Relaxed structures: Pnma NaMgF3(010) on F-43m GaAs(110)

3 cells of NaMgF3(010) on 4 of GaAs(110), with [100] along [001]; the film is strained by +3.8% and +1.1% in the plane and −1.2% along its normal. The learned potential PET-MAD placed the film on the substrate, for up to three pairs of terminations. DFT then relaxed up to 6 Å on each side of the interface, with the rest of the substrate held and the rest of the film rigid, and the same atoms of each slab alone.

The interface (48 As, 90 F, 48 Ga, 30 Mg and 30 Na atoms), relaxed in r2SCAN+rVV10:
246
Lattice="0 5.6497 0 -15.9798 0 0 0 0 56" pbc="T T F"
As -11.993 1.229 7.026
As -7.998 1.229 7.026
As -4.003 1.229 7.026
As -0.008 1.229 7.026
Ga -13.99 2.421 7.695
Ga -9.995 2.421 7.695
Ga -6 2.421 7.695
Ga -2.005 2.421 7.695
Ga -11.986 0.015 9.18
Ga -7.991 0.015 9.18
Ga -3.996 0.015 9.18
Ga -0.001 0.015 9.18
As -13.985 4.246 9.28
As -9.99 4.246 9.28
As -5.995 4.246 9.28
As -2 4.246 9.28
As -11.986 1.387 11.246
As -7.991 1.387 11.246
As -3.996 1.387 11.246
As -0.001 1.387 11.246
Ga -13.982 2.811 11.277
Ga -9.988 2.811 11.277
Ga -5.992 2.811 11.277
Ga -1.998 2.811 11.277
Ga -11.985 0 13.259
Ga -7.99 0 13.259
Ga -3.995 0 13.259
Ga 0 0 13.259
As -13.982 4.237 13.259
As -9.987 4.237 13.259
As -5.992 4.237 13.259
As -1.998 4.237 13.259
As -11.985 1.412 15.256
As -7.99 1.412 15.256
As -3.995 1.412 15.256
As 0 1.412 15.256
Ga -13.982 2.825 15.256
Ga -9.987 2.825 15.256
Ga -5.992 2.825 15.256
Ga -1.998 2.825 15.256
Ga -11.985 0 17.254
Ga -7.99 0 17.254
Ga -3.995 0 17.254
Ga 0 0 17.254
As -13.982 4.237 17.254
As -9.987 4.237 17.254
As -5.992 4.237 17.254
As -1.998 4.237 17.254
As -11.985 1.412 19.251
As -7.99 1.412 19.251
As -3.995 1.412 19.251
As 0 1.412 19.251
Ga -13.982 2.825 19.251
Ga -9.987 2.825 19.251
Ga -5.992 2.825 19.251
Ga -1.998 2.825 19.251
Ga -11.985 0 21.249
Ga -7.99 0 21.249
Ga -3.995 0 21.249
Ga 0 0 21.249
As -13.982 4.237 21.249
As -9.987 4.237 21.249
As -5.992 4.237 21.249
As -1.998 4.237 21.249
As -11.985 1.412 23.246
As -7.99 1.412 23.246
As -3.995 1.412 23.246
As 0 1.412 23.246
Ga -13.982 2.825 23.246
Ga -9.987 2.825 23.246
Ga -5.992 2.825 23.246
Ga -1.998 2.825 23.246
As -6.007 4.248 25.206
Ga -15.962 5.641 25.234
Ga -8.024 5.633 25.21
Ga -3.982 5.616 25.188
Ga -11.995 0.022 25.292
As -13.97 4.21 25.291
As -10.014 4.215 25.272
As -1.982 4.219 25.259
As -4.009 1.458 27.131
As -15.974 1.407 27.222
As -7.998 1.439 27.189
Ga -6.004 2.847 27.197
Ga -10.001 2.849 27.332
Ga -1.983 2.807 27.283
As -11.981 1.396 27.367
Ga -13.98 2.828 27.357
Ga -7.953 5.267 28.748
Ga -4.048 5.293 28.661
Ga -0.07 5.468 29.053
Ga -11.987 5.336 29.172
As -5.965 4.035 29.324
As -2.091 4.128 29.346
As -14.069 4.096 29.438
As -9.905 4.061 29.47
F -0.362 0.984 30.531
F -12.045 0.285 31.213
F -6.971 0.141 31.706
F -11.793 3.072 31.899
Mg -2.788 3.966 32.049
Mg -5.499 1.302 32.132
Mg -10.723 1.47 32.132
F -6.579 2.927 32.094
F -1.037 3.172 32.144
Mg -8.056 4.206 32.144
Mg -13.253 4.307 32.11
Mg -15.783 1.662 32.194
F -4.123 5.446 32.17
F -3.925 2.483 32.419
F -9.571 5.529 32.446
F -14.633 0.058 32.473
F -9.224 2.667 32.533
F -14.418 2.859 32.746
Na -8.134 1.142 33.897
F -0.612 1.25 33.928
Na -10.598 3.95 33.947
Na -5.396 3.893 33.95
Na -0.014 4.283 33.89
F -2.364 4.471 33.922
Na -2.909 1.066 34.017
F -5.85 1.331 34.023
F -11.253 1.499 33.995
F -7.592 4.473 34.027
F -12.749 4.584 33.997
Na -13.436 1.186 34.143
F -14.517 2.617 35.509
F -9.146 2.561 35.485
F -3.848 2.554 35.471
F -14.931 5.435 35.513
F -9.673 5.376 35.523
F -4.345 5.354 35.52
Mg -10.716 1.39 35.873
Mg -5.421 1.365 35.898
Mg -0.087 1.405 35.85
Mg -13.373 4.248 35.86
Mg -8.083 4.234 35.883
Mg -2.77 4.212 35.851
F -1.655 0.197 36.245
F -11.827 3.041 36.218
F -6.495 3.032 36.202
F -1.2 3.028 36.167
F -12.312 0.248 36.297
F -6.987 0.207 36.32
F -15.527 1.21 37.749
F -10.2 1.21 37.749
F -4.873 1.21 37.749
F -13.926 4.038 37.749
F -8.599 4.038 37.749
F -3.273 4.038 37.749
Na -10.811 4.541 37.748
Na -5.485 4.541 37.748
Na -0.158 4.541 37.748
Na -13.314 1.716 37.75
Na -7.988 1.716 37.75
Na -2.661 1.716 37.75
F -12.318 0.232 39.24
F -6.992 0.232 39.24
F -1.665 0.232 39.24
F -11.81 3.053 39.233
F -6.483 3.053 39.233
F -1.157 3.053 39.233
Mg -10.732 1.397 39.613
Mg -5.405 1.397 39.613
Mg -0.079 1.397 39.613
Mg -13.394 4.221 39.614
Mg -8.068 4.221 39.614
Mg -2.741 4.221 39.614
F -14.473 2.563 39.99
F -9.147 2.563 39.99
F -3.82 2.563 39.99
F -14.98 5.387 39.991
F -9.654 5.387 39.991
F -4.327 5.387 39.991
Na -13.477 1.075 41.477
Na -8.15 1.075 41.477
Na -2.824 1.075 41.477
F -11.263 1.584 41.478
F -5.936 1.584 41.478
F -0.61 1.584 41.478
Na -15.974 3.902 41.48
Na -10.648 3.902 41.48
Na -5.321 3.902 41.48
F -12.862 4.402 41.478
F -7.535 4.402 41.478
F -2.209 4.402 41.478
F -14.473 2.564 42.966
F -9.146 2.564 42.966
F -3.82 2.564 42.966
F -14.98 5.387 42.965
F -9.653 5.387 42.965
F -4.327 5.387 42.965
Mg -10.732 1.398 43.344
Mg -5.406 1.398 43.344
Mg -0.079 1.398 43.344
Mg -13.394 4.22 43.342
Mg -8.067 4.22 43.342
Mg -2.741 4.22 43.342
F -12.317 0.231 43.717
F -6.991 0.231 43.717
F -1.664 0.231 43.717
F -11.81 3.054 43.723
F -6.483 3.054 43.723
F -1.157 3.054 43.723
F -15.533 1.213 45.221
F -10.207 1.213 45.221
F -4.88 1.213 45.221
Na -13.311 1.723 45.196
Na -7.984 1.723 45.196
Na -2.658 1.723 45.196
F -13.922 4.039 45.221
F -8.595 4.039 45.221
F -3.269 4.039 45.221
Na -10.82 4.55 45.197
Na -5.493 4.55 45.197
Na -0.166 4.55 45.197
F -12.328 0.237 46.708
F -7.001 0.237 46.708
F -1.675 0.237 46.708
F -11.802 3.06 46.707
F -6.475 3.06 46.707
F -1.148 3.06 46.707
Mg -10.721 1.384 47.106
Mg -5.394 1.384 47.106
Mg -0.067 1.384 47.106
Mg -13.408 4.208 47.107
Mg -8.082 4.208 47.107
Mg -2.755 4.208 47.107
F -14.454 2.543 47.478
F -9.127 2.543 47.478
F -3.801 2.543 47.478
F -15.002 5.369 47.477
F -9.676 5.369 47.477
F -4.349 5.369 47.477
Na -13.317 1.009 48.769
Na -7.99 1.009 48.769
Na -2.663 1.009 48.769
Na -10.812 3.834 48.771
Na -5.485 3.834 48.771
Na -0.158 3.834 48.771
F -11.192 1.611 48.967
F -5.865 1.611 48.967
F -0.539 1.611 48.967
F -12.938 4.434 48.968
F -7.612 4.434 48.968
F -2.285 4.434 48.968

The strained slab of Pnma NaMgF3(010) alone (90 F, 30 Mg and 30 Na atoms), relaxed in r2SCAN+rVV10:
150
Lattice="0 5.6497 0 -15.9798 0 0 0 0 30.72" pbc="T T F"
F -12.203 0.096 6.745
F -6.877 0.096 6.746
F -1.55 0.096 6.746
F -11.929 2.922 6.746
F -6.602 2.922 6.744
F -1.275 2.923 6.746
Mg -10.816 1.376 7.164
Mg -5.49 1.376 7.164
Mg -0.163 1.377 7.164
Mg -13.317 4.201 7.164
Mg -7.99 4.2 7.164
Mg -2.664 4.201 7.164
F -14.62 2.691 7.393
F -9.293 2.691 7.393
F -3.967 2.691 7.393
F -14.84 5.516 7.392
F -9.514 5.516 7.393
F -4.187 5.516 7.393
Na -13.51 1.134 8.926
Na -8.183 1.132 8.925
Na -2.856 1.132 8.925
Na -15.95 3.961 8.92
Na -10.623 3.962 8.92
Na -5.297 3.957 8.925
F -11.268 1.55 9.029
F -0.614 1.55 9.029
F -5.941 1.551 9.029
F -12.865 4.375 9.029
F -7.538 4.375 9.029
F -2.213 4.376 9.029
F -14.494 2.581 10.483
F -9.167 2.581 10.483
F -3.841 2.582 10.482
F -14.966 5.407 10.481
F -9.639 5.406 10.482
F -4.313 5.406 10.482
Mg -10.737 1.402 10.9
Mg -5.41 1.402 10.9
Mg -0.084 1.402 10.9
Mg -13.396 4.226 10.9
Mg -8.07 4.226 10.9
Mg -2.743 4.226 10.9
F -12.301 0.211 11.292
F -6.975 0.212 11.291
F -1.648 0.211 11.292
F -11.832 3.035 11.291
F -6.505 3.037 11.291
F -1.179 3.036 11.291
F -15.53 1.209 12.773
F -10.204 1.209 12.773
F -4.877 1.209 12.773
Na -13.318 1.715 12.774
Na -7.991 1.715 12.774
Na -2.665 1.715 12.774
F -13.929 4.038 12.772
F -8.603 4.038 12.772
F -3.276 4.038 12.772
Na -10.815 4.541 12.772
Na -5.488 4.541 12.772
Na -0.162 4.541 12.772
F -12.322 0.232 14.264
F -6.995 0.232 14.264
F -1.669 0.232 14.264
F -11.813 3.053 14.256
F -6.487 3.053 14.256
F -1.16 3.053 14.256
Mg -10.735 1.397 14.637
Mg -5.409 1.397 14.637
Mg -0.082 1.397 14.637
Mg -13.398 4.22 14.638
Mg -8.071 4.22 14.638
Mg -2.745 4.22 14.638
F -14.477 2.563 15.014
F -9.15 2.563 15.014
F -3.824 2.563 15.014
F -14.984 5.386 15.014
F -9.657 5.386 15.014
F -4.331 5.386 15.014
Na -13.48 1.075 16.5
Na -8.154 1.075 16.5
Na -2.827 1.075 16.5
F -11.266 1.584 16.502
F -5.94 1.584 16.502
F -0.613 1.584 16.502
Na -15.978 3.901 16.503
Na -10.651 3.901 16.503
Na -5.325 3.901 16.503
F -12.866 4.401 16.502
F -7.539 4.401 16.502
F -2.212 4.401 16.502
F -14.476 2.563 17.989
F -9.15 2.563 17.989
F -3.823 2.563 17.989
F -14.983 5.387 17.989
F -9.657 5.387 17.989
F -4.33 5.387 17.989
Mg -10.736 1.398 18.367
Mg -5.409 1.398 18.367
Mg -0.082 1.398 18.367
Mg -13.397 4.22 18.366
Mg -8.071 4.22 18.366
Mg -2.744 4.22 18.366
F -12.321 0.23 18.741
F -6.994 0.23 18.741
F -1.667 0.23 18.741
F -11.813 3.054 18.747
F -6.487 3.054 18.747
F -1.16 3.054 18.747
F -15.537 1.212 20.245
F -10.21 1.212 20.245
F -4.883 1.212 20.245
Na -13.314 1.723 20.22
Na -7.988 1.723 20.22
Na -2.661 1.723 20.22
F -13.925 4.039 20.245
F -8.599 4.039 20.245
F -3.272 4.039 20.245
Na -10.823 4.55 20.221
Na -5.496 4.55 20.221
Na -0.17 4.55 20.221
F -12.331 0.237 21.731
F -7.005 0.237 21.731
F -1.678 0.237 21.731
F -11.805 3.06 21.731
F -6.478 3.06 21.731
F -1.152 3.06 21.731
Mg -10.724 1.384 22.13
Mg -5.397 1.384 22.13
Mg -0.071 1.384 22.13
Mg -13.412 4.208 22.131
Mg -8.085 4.208 22.131
Mg -2.759 4.208 22.131
F -14.457 2.543 22.501
F -9.131 2.543 22.501
F -3.804 2.543 22.501
F -15.006 5.368 22.5
F -9.679 5.368 22.5
F -4.353 5.368 22.5
Na -13.32 1.008 23.792
Na -7.994 1.008 23.792
Na -2.667 1.008 23.792
Na -10.815 3.834 23.795
Na -5.489 3.834 23.795
Na -0.162 3.834 23.795
F -11.195 1.611 23.991
F -5.869 1.611 23.991
F -0.542 1.611 23.991
F -12.941 4.433 23.991
F -7.615 4.433 23.991
F -2.288 4.433 23.991

The interface (48 As, 90 F, 48 Ga, 30 Mg and 30 Na atoms), relaxed in r2SCAN+rVV10:
246
Lattice="0 5.6497 0 -15.9798 0 0 0 0 56" pbc="T T F"
As -11.993 1.229 6.801
As -7.998 1.229 6.801
As -4.003 1.229 6.801
As -0.008 1.229 6.801
Ga -13.99 2.421 7.47
Ga -9.995 2.421 7.47
Ga -6 2.421 7.47
Ga -2.005 2.421 7.47
Ga -11.986 0.015 8.954
Ga -7.991 0.015 8.954
Ga -3.996 0.015 8.954
Ga -0.001 0.015 8.954
As -13.985 4.246 9.054
As -9.99 4.246 9.054
As -5.995 4.246 9.054
As -2 4.246 9.054
As -11.986 1.387 11.02
As -7.991 1.387 11.02
As -3.996 1.387 11.02
As -0.001 1.387 11.02
Ga -13.982 2.811 11.052
Ga -9.988 2.811 11.052
Ga -5.992 2.811 11.052
Ga -1.998 2.811 11.052
Ga -11.985 0 13.034
Ga -7.99 0 13.034
Ga -3.995 0 13.034
Ga 0 0 13.034
As -13.982 4.237 13.034
As -9.987 4.237 13.034
As -5.992 4.237 13.034
As -1.998 4.237 13.034
As -11.985 1.412 15.031
As -7.99 1.412 15.031
As -3.995 1.412 15.031
As 0 1.412 15.031
Ga -13.982 2.825 15.031
Ga -9.987 2.825 15.031
Ga -5.992 2.825 15.031
Ga -1.998 2.825 15.031
Ga -11.985 0 17.029
Ga -7.99 0 17.029
Ga -3.995 0 17.029
Ga 0 0 17.029
As -13.982 4.237 17.029
As -9.987 4.237 17.029
As -5.992 4.237 17.029
As -1.998 4.237 17.029
As -11.985 1.412 19.026
As -7.99 1.412 19.026
As -3.995 1.412 19.026
As 0 1.412 19.026
Ga -13.982 2.825 19.026
Ga -9.987 2.825 19.026
Ga -5.992 2.825 19.026
Ga -1.998 2.825 19.026
Ga -11.985 0 21.023
Ga -7.99 0 21.023
Ga -3.995 0 21.023
Ga 0 0 21.023
As -13.982 4.237 21.023
As -9.987 4.237 21.023
As -5.992 4.237 21.023
As -1.998 4.237 21.023
As -11.985 1.412 23.021
As -7.99 1.412 23.021
As -3.995 1.412 23.021
As 0 1.412 23.021
Ga -13.982 2.825 23.021
Ga -9.987 2.825 23.021
Ga -5.992 2.825 23.021
Ga -1.998 2.825 23.021
Ga -7.995 0.002 25.02
As -13.971 4.211 25.038
As -6 4.222 25.032
As -1.994 4.22 25.014
Ga -15.97 5.625 24.985
Ga -11.979 5.647 25.018
Ga -3.998 5.63 24.988
As -9.987 4.217 25.053
As -11.985 1.414 27.043
As -7.986 1.439 27.033
As -3.989 1.424 26.973
As -0.001 1.402 26.98
Ga -1.99 2.833 27.048
Ga -13.991 2.831 27.093
Ga -5.978 2.85 27.085
Ga -9.991 2.852 27.125
Ga -3.979 5.241 28.53
Ga -0.022 5.226 28.547
Ga -7.962 5.272 28.641
Ga -11.997 5.249 28.661
As -14.012 4.043 29.242
As -2.008 4.023 29.193
As -5.961 4.054 29.234
As -9.966 4.069 29.285
F -11.137 2.076 31.946
F -0.438 2.093 31.939
F -12.772 4.984 31.939
F -7.579 5.003 31.909
F -5.817 2.068 31.952
F -2.186 5.006 31.964
Na -13.246 2.735 32.083
Na -7.931 2.747 32.085
Na -2.556 2.731 32.103
Na -10.655 5.542 32.156
Na -5.421 5.521 32.156
Na -0.053 5.538 32.189
F -14.343 1.196 33.446
F -9.027 1.212 33.447
F -14.888 4.018 33.421
F -9.585 4.013 33.445
F -4.261 4.019 33.428
F -3.699 1.214 33.454
Mg -10.643 2.346 33.794
Mg -5.312 2.345 33.789
Mg -15.946 2.352 33.794
Mg -13.289 5.179 33.794
Mg -7.998 5.184 33.798
Mg -2.667 5.186 33.811
F -11.691 0.663 34.227
F -6.384 0.661 34.21
F -1.05 0.677 34.22
F -12.238 3.495 34.195
F -6.911 3.511 34.165
F -1.571 3.509 34.184
Na -13.222 2.008 35.692
Na -7.903 2.017 35.686
Na -2.576 2.021 35.688
F -15.444 2.532 35.685
F -10.123 2.527 35.687
F -4.805 2.529 35.682
Na -10.726 4.828 35.717
Na -5.409 4.83 35.708
Na -0.066 4.837 35.714
F -13.829 5.342 35.682
F -8.507 5.344 35.685
F -3.188 5.343 35.689
F -11.727 0.68 37.183
F -6.4 0.68 37.183
F -1.073 0.68 37.183
F -12.235 3.502 37.191
F -6.909 3.502 37.191
F -1.582 3.502 37.191
Mg -15.975 2.337 37.564
Mg -10.649 2.337 37.564
Mg -5.322 2.337 37.564
Mg -13.311 5.163 37.565
Mg -7.985 5.163 37.565
Mg -2.658 5.163 37.565
F -14.39 1.17 37.941
F -9.063 1.17 37.941
F -3.737 1.17 37.941
F -14.897 3.997 37.942
F -9.571 3.997 37.942
F -4.244 3.997 37.942
F -11.18 2.15 39.429
F -5.853 2.15 39.429
F -0.527 2.15 39.429
Na -13.394 2.659 39.427
Na -8.067 2.659 39.427
Na -2.741 2.659 39.427
F -12.779 4.982 39.429
F -7.452 4.982 39.429
F -2.126 4.982 39.429
Na -15.891 5.482 39.431
Na -10.565 5.482 39.431
Na -5.238 5.482 39.431
F -14.39 1.17 40.916
F -9.063 1.17 40.916
F -3.737 1.17 40.916
F -14.897 3.996 40.916
F -9.57 3.996 40.916
F -4.244 3.996 40.916
Mg -15.976 2.336 41.294
Mg -10.649 2.336 41.294
Mg -5.322 2.336 41.294
Mg -13.311 5.163 41.293
Mg -7.984 5.163 41.293
Mg -2.658 5.163 41.293
F -11.726 0.679 41.674
F -6.4 0.679 41.674
F -1.073 0.679 41.674
F -12.234 3.503 41.668
F -6.907 3.503 41.668
F -1.581 3.503 41.668
Na -13.231 2.018 43.159
Na -7.905 2.018 43.159
Na -2.578 2.018 43.159
F -15.444 2.524 43.158
F -10.117 2.524 43.158
F -4.79 2.524 43.158
Na -10.728 4.842 43.157
Na -5.401 4.842 43.157
Na -0.075 4.842 43.157
F -13.843 5.345 43.158
F -8.516 5.345 43.158
F -3.189 5.345 43.158
F -11.747 0.702 44.637
F -6.421 0.702 44.637
F -1.094 0.702 44.637
F -12.212 3.525 44.643
F -6.885 3.525 44.643
F -1.559 3.525 44.643
Mg -15.975 2.333 45.029
Mg -10.648 2.333 45.029
Mg -5.322 2.333 45.029
Mg -13.309 5.159 45.029
Mg -7.982 5.159 45.029
Mg -2.656 5.159 45.029
F -14.41 1.149 45.443
F -9.083 1.149 45.443
F -3.756 1.149 45.443
F -14.875 3.975 45.444
F -9.549 3.975 45.444
F -4.222 3.975 45.444
F -11.18 2.18 46.903
F -5.853 2.18 46.903
F -0.526 2.18 46.903
F -12.779 5.014 46.902
F -7.452 5.014 46.902
F -2.126 5.014 46.902
Na -13.42 2.619 46.992
Na -8.094 2.619 46.992
Na -2.767 2.619 46.992
Na -15.86 5.44 46.997
Na -10.533 5.44 46.997
Na -5.207 5.44 46.997
F -14.751 3.871 48.545
F -9.425 3.871 48.545
F -4.098 3.871 48.545
F -14.534 1.044 48.55
F -9.208 1.044 48.55
F -3.881 1.044 48.55
Mg -10.727 2.36 48.766
Mg -5.4 2.36 48.766
Mg -0.074 2.36 48.766
Mg -13.228 5.186 48.765
Mg -7.902 5.186 48.765
Mg -2.575 5.186 48.765
F -11.846 0.821 49.199
F -6.52 0.821 49.199
F -1.193 0.821 49.199
F -12.112 3.644 49.191
F -6.786 3.644 49.191
F -1.459 3.644 49.191

The strained slab of Pnma NaMgF3(010) alone (90 F, 30 Mg and 30 Na atoms), relaxed in r2SCAN+rVV10:
150
Lattice="0 5.6497 0 -15.9798 0 0 0 0 30.72" pbc="T T F"
F -11.109 2.107 6.733
F -5.786 2.107 6.732
F -0.455 2.107 6.732
F -12.845 4.933 6.733
F -7.523 4.933 6.732
F -2.191 4.933 6.732
Na -13.227 2.715 6.92
Na -7.904 2.715 6.921
Na -2.572 2.714 6.919
Na -10.726 5.539 6.919
Na -5.405 5.539 6.918
Na -0.073 5.54 6.919
F -14.356 1.194 8.234
F -9.031 1.195 8.234
F -3.704 1.195 8.232
F -14.925 4.019 8.232
F -9.599 4.019 8.233
F -4.272 4.019 8.23
Mg -15.963 2.342 8.588
Mg -10.637 2.342 8.588
Mg -5.31 2.343 8.586
Mg -13.319 5.167 8.588
Mg -7.993 5.167 8.588
Mg -2.666 5.167 8.586
F -11.71 0.661 8.991
F -6.383 0.661 8.99
F -1.057 0.662 8.991
F -12.245 3.486 8.992
F -6.919 3.486 8.991
F -1.592 3.486 8.991
Na -13.228 2.002 10.494
Na -7.902 2.003 10.495
Na -2.575 2.003 10.493
F -15.449 2.517 10.477
F -10.122 2.517 10.478
F -4.796 2.517 10.477
Na -10.728 4.827 10.494
Na -5.402 4.828 10.495
Na -0.075 4.828 10.495
F -13.833 5.339 10.477
F -8.506 5.339 10.478
F -3.18 5.34 10.477
F -11.724 0.674 11.975
F -6.398 0.674 11.975
F -1.071 0.674 11.975
F -12.233 3.496 11.983
F -6.906 3.496 11.983
F -1.58 3.496 11.983
Mg -15.973 2.331 12.356
Mg -10.646 2.331 12.356
Mg -5.32 2.331 12.356
Mg -13.309 5.157 12.357
Mg -7.982 5.157 12.357
Mg -2.656 5.157 12.357
F -14.388 1.164 12.733
F -9.061 1.164 12.733
F -3.734 1.164 12.733
F -14.895 3.991 12.734
F -9.568 3.991 12.734
F -4.242 3.991 12.734
F -11.177 2.144 14.221
F -5.851 2.144 14.221
F -0.524 2.144 14.221
Na -13.391 2.653 14.22
Na -8.065 2.653 14.22
Na -2.738 2.653 14.22
F -12.777 4.976 14.221
F -7.45 4.976 14.221
F -2.123 4.976 14.221
Na -15.889 5.476 14.223
Na -10.562 5.476 14.223
Na -5.236 5.476 14.223
F -14.387 1.164 15.709
F -9.061 1.164 15.709
F -3.734 1.164 15.709
F -14.894 3.99 15.708
F -9.568 3.99 15.708
F -4.241 3.99 15.708
Mg -15.973 2.33 16.086
Mg -10.647 2.33 16.086
Mg -5.32 2.33 16.086
Mg -13.308 5.157 16.085
Mg -7.982 5.157 16.085
Mg -2.655 5.157 16.085
F -11.724 0.673 16.466
F -6.397 0.673 16.466
F -1.071 0.673 16.466
F -12.232 3.497 16.46
F -6.905 3.497 16.46
F -1.578 3.497 16.46
Na -10.726 4.836 17.95
Na -5.399 4.836 17.95
Na -0.072 4.836 17.95
F -13.84 5.339 17.95
F -8.514 5.339 17.95
F -3.187 5.339 17.95
Na -13.229 2.012 17.951
Na -7.902 2.012 17.951
Na -2.576 2.012 17.951
F -15.441 2.518 17.95
F -10.114 2.518 17.95
F -4.788 2.518 17.95
F -11.745 0.696 19.429
F -6.418 0.696 19.429
F -1.092 0.696 19.429
F -12.21 3.519 19.435
F -6.883 3.519 19.435
F -1.556 3.519 19.435
Mg -15.973 2.326 19.821
Mg -10.646 2.326 19.821
Mg -5.319 2.326 19.821
Mg -13.307 5.152 19.821
Mg -7.98 5.152 19.821
Mg -2.654 5.152 19.821
F -14.407 1.143 20.235
F -9.081 1.143 20.235
F -3.754 1.143 20.235
F -14.873 3.968 20.236
F -9.546 3.968 20.236
F -4.22 3.968 20.236
F -11.177 2.174 21.695
F -5.851 2.174 21.695
F -0.524 2.174 21.695
F -12.776 5.008 21.694
F -7.45 5.008 21.694
F -2.123 5.008 21.694
Na -13.418 2.612 21.784
Na -8.091 2.612 21.784
Na -2.765 2.612 21.784
Na -15.857 5.434 21.789
Na -10.531 5.434 21.789
Na -5.204 5.434 21.789
F -14.532 1.037 23.342
F -9.205 1.037 23.342
F -3.879 1.037 23.342
F -14.749 3.864 23.337
F -9.422 3.864 23.337
F -4.096 3.864 23.337
Mg -10.724 2.353 23.558
Mg -5.398 2.353 23.558
Mg -0.071 2.353 23.558
Mg -13.226 5.18 23.557
Mg -7.899 5.18 23.557
Mg -2.573 5.18 23.557
F -11.844 0.814 23.991
F -6.517 0.814 23.991
F -1.191 0.814 23.991
F -12.11 3.638 23.983
F -6.783 3.638 23.983
F -1.457 3.638 23.983
